Relaxed structures: P63/mmc WSe2(0001) on I4/mmm CaO2(001)

6 cells of WSe2(0001) on 5 of CaO2(001), with [11-20] along [100]; the film is strained by −0.8% and −4.5% in the plane and +1.8% along its normal. The learned potential PET-MAD placed the film on the substrate, for up to three pairs of terminations. DFT then relaxed up to 6 Å on each side of the interface, with the rest of the substrate held and the rest of the film rigid, and the same atoms of each slab alone.

The interface (30 Ca, 60 O, 48 Se and 24 W atoms), relaxed in r2SCAN+rVV10:
162
Lattice="3.2731 0 0 0 16.3656 0 0 0 57.6" pbc="T T F"
O 3.271 3.264 6.521
O 3.271 6.537 6.521
O 3.271 9.81 6.521
O 3.271 13.084 6.521
O 3.271 16.357 6.521
Ca 1.634 1.629 7.344
Ca 1.634 4.902 7.344
Ca 1.634 8.175 7.344
Ca 1.634 11.449 7.344
Ca 1.634 14.722 7.344
O 0 3.267 8.03
O 0 6.54 8.03
O 0 9.813 8.03
O 0 13.086 8.03
O 0 16.36 8.03
O 1.622 1.641 9.883
O 1.622 4.914 9.883
O 1.622 8.188 9.883
O 1.622 11.461 9.883
O 1.622 14.734 9.883
Ca 3.264 0.001 10.645
Ca 3.264 3.274 10.645
Ca 3.264 6.547 10.645
Ca 3.264 9.82 10.645
Ca 3.264 13.093 10.645
O 1.637 1.637 11.381
O 1.637 4.91 11.381
O 1.637 8.183 11.381
O 1.637 11.456 11.381
O 1.637 14.729 11.381
O 0 0 13.194
O 0 3.273 13.194
O 0 6.546 13.194
O 0 9.819 13.194
O 0 13.092 13.194
Ca 1.637 1.637 13.946
Ca 1.637 4.91 13.946
Ca 1.637 8.183 13.946
Ca 1.637 11.456 13.946
Ca 1.637 14.729 13.946
O 0 0 14.698
O 0 3.273 14.698
O 0 6.546 14.698
O 0 9.819 14.698
O 0 13.092 14.698
O 1.637 1.637 16.511
O 1.637 4.91 16.511
O 1.637 8.183 16.511
O 1.637 11.456 16.511
O 1.637 14.729 16.511
Ca 0 0 17.263
Ca 0 3.273 17.263
Ca 0 6.546 17.263
Ca 0 9.819 17.263
Ca 0 13.092 17.263
O 1.637 1.637 18.015
O 1.637 4.91 18.015
O 1.637 8.183 18.015
O 1.637 11.456 18.015
O 1.637 14.729 18.015
O 0 0 19.828
O 0 3.273 19.828
O 0 6.546 19.828
O 0 9.819 19.828
O 0 13.092 19.828
Ca 1.634 1.633 20.587
Ca 1.631 4.908 20.575
Ca 1.638 8.185 20.586
Ca 1.635 11.451 20.584
Ca 1.63 14.727 20.577
O 3.266 3.272 21.318
O 3.268 6.541 21.318
O 0.003 9.817 21.319
O 3.264 13.091 21.318
O 3.262 16.358 21.318
O 1.611 1.629 23.139
O 1.669 4.922 23.144
O 1.619 8.212 23.148
O 1.63 11.438 23.148
O 1.65 14.725 23.151
Ca 3.269 3.276 23.832
Ca 0.001 6.551 23.829
Ca 3.271 13.091 23.831
Ca 3.269 9.823 23.875
Ca 3.27 16.362 23.85
O 1.654 1.643 24.648
O 1.594 4.902 24.647
O 1.652 8.16 24.653
O 1.637 11.476 24.653
O 1.616 14.729 24.657
Se 0.115 4.5 27.543
Se 1.753 7.218 27.516
Se 0.114 9.958 27.483
Se 1.752 12.71 27.498
Se 0.114 15.449 27.527
Se 1.753 1.794 27.561
W 1.752 5.404 29.234
W 0.116 8.134 29.199
W 1.751 10.863 29.179
W 0.115 13.595 29.202
W 1.751 16.319 29.24
W 0.116 2.681 29.257
Se 0.115 4.524 30.942
Se 1.752 7.256 30.909
Se 0.115 9.976 30.882
Se 1.752 12.687 30.892
Se 0.115 15.407 30.927
Se 1.752 1.778 30.953
Se 0.111 2.655 34.205
Se 1.748 5.383 34.205
Se 0.111 8.11 34.205
Se 1.748 10.838 34.205
Se 0.111 13.566 34.205
Se 1.748 16.293 34.205
W 1.748 1.761 35.904
W 0.112 4.489 35.904
W 1.748 7.216 35.904
W 0.112 9.944 35.904
W 1.748 12.672 35.904
W 0.112 15.399 35.904
Se 0.111 2.656 37.602
Se 1.747 5.384 37.602
Se 0.111 8.112 37.602
Se 1.747 10.839 37.602
Se 0.111 13.567 37.602
Se 1.747 16.294 37.602
Se 1.75 1.756 40.864
Se 0.114 4.484 40.864
Se 1.75 7.212 40.864
Se 0.114 9.939 40.864
Se 1.75 12.667 40.864
Se 0.114 15.395 40.864
W 0.113 2.651 42.562
W 1.75 5.379 42.562
W 0.113 8.106 42.562
W 1.75 10.834 42.562
W 0.113 13.561 42.562
W 1.75 16.289 42.562
Se 1.751 1.756 44.259
Se 0.115 4.483 44.259
Se 1.751 7.211 44.259
Se 0.115 9.938 44.259
Se 1.751 12.666 44.259
Se 0.115 15.393 44.259
Se 0.115 2.669 47.595
Se 1.752 5.396 47.595
Se 0.115 8.124 47.595
Se 1.752 10.851 47.595
Se 0.115 13.579 47.595
Se 1.752 16.307 47.595
W 1.752 1.776 49.29
W 0.115 4.503 49.29
W 1.752 7.231 49.29
W 0.115 9.958 49.29
W 1.752 12.686 49.29
W 0.115 15.414 49.29
Se 0.117 2.672 50.99
Se 1.753 5.4 50.99
Se 0.117 8.127 50.99
Se 1.753 10.855 50.99
Se 0.117 13.582 50.99
Se 1.753 16.31 50.99

The strained slab of P63/mmc WSe2(0001) alone (48 Se and 24 W atoms), relaxed in r2SCAN+rVV10:
72
Lattice="3.2731 0 0 0 16.3656 0 0 0 38.4" pbc="T T F"
Se 1.725 1.777 7.461
Se 0.089 4.505 7.461
Se 1.725 7.233 7.461
Se 0.089 9.961 7.461
Se 1.725 12.688 7.461
Se 0.089 15.416 7.461
W 0.089 2.672 9.158
W 1.726 5.4 9.158
W 0.089 8.128 9.158
W 1.725 10.855 9.158
W 0.089 13.583 9.158
W 1.726 16.31 9.158
Se 1.725 1.778 10.857
Se 0.089 4.505 10.857
Se 1.725 7.233 10.857
Se 0.089 9.961 10.857
Se 1.725 12.689 10.857
Se 0.089 15.416 10.857
Se 0.076 2.706 14.171
Se 1.712 5.434 14.171
Se 0.076 8.162 14.171
Se 1.712 10.889 14.171
Se 0.076 13.617 14.171
Se 1.712 16.344 14.171
W 1.713 1.812 15.869
W 0.076 4.54 15.869
W 1.713 7.268 15.869
W 0.076 9.995 15.869
W 1.713 12.723 15.869
W 0.076 15.45 15.869
Se 0.075 2.708 17.567
Se 1.712 5.435 17.567
Se 0.075 8.163 17.567
Se 1.712 10.89 17.567
Se 0.075 13.618 17.567
Se 1.712 16.346 17.567
Se 1.715 1.808 20.83
Se 0.078 4.535 20.83
Se 1.715 7.263 20.83
Se 0.078 9.991 20.83
Se 1.715 12.718 20.83
Se 0.078 15.446 20.83
W 0.078 2.702 22.527
W 1.715 5.43 22.527
W 0.078 8.157 22.527
W 1.715 10.885 22.527
W 0.078 13.613 22.527
W 1.715 16.34 22.527
Se 1.716 1.807 24.224
Se 0.079 4.534 24.224
Se 1.716 7.262 24.224
Se 0.079 9.989 24.224
Se 1.716 12.717 24.224
Se 0.079 15.445 24.224
Se 0.08 2.72 27.561
Se 1.716 5.447 27.561
Se 0.08 8.175 27.561
Se 1.716 10.903 27.561
Se 0.08 13.63 27.561
Se 1.716 16.358 27.561
W 1.716 1.827 29.256
W 0.08 4.554 29.256
W 1.716 7.282 29.256
W 0.08 10.009 29.256
W 1.716 12.737 29.256
W 0.08 15.465 29.256
Se 0.081 2.723 30.955
Se 1.718 5.451 30.955
Se 0.081 8.178 30.955
Se 1.718 10.906 30.955
Se 0.081 13.634 30.955
Se 1.718 16.361 30.955
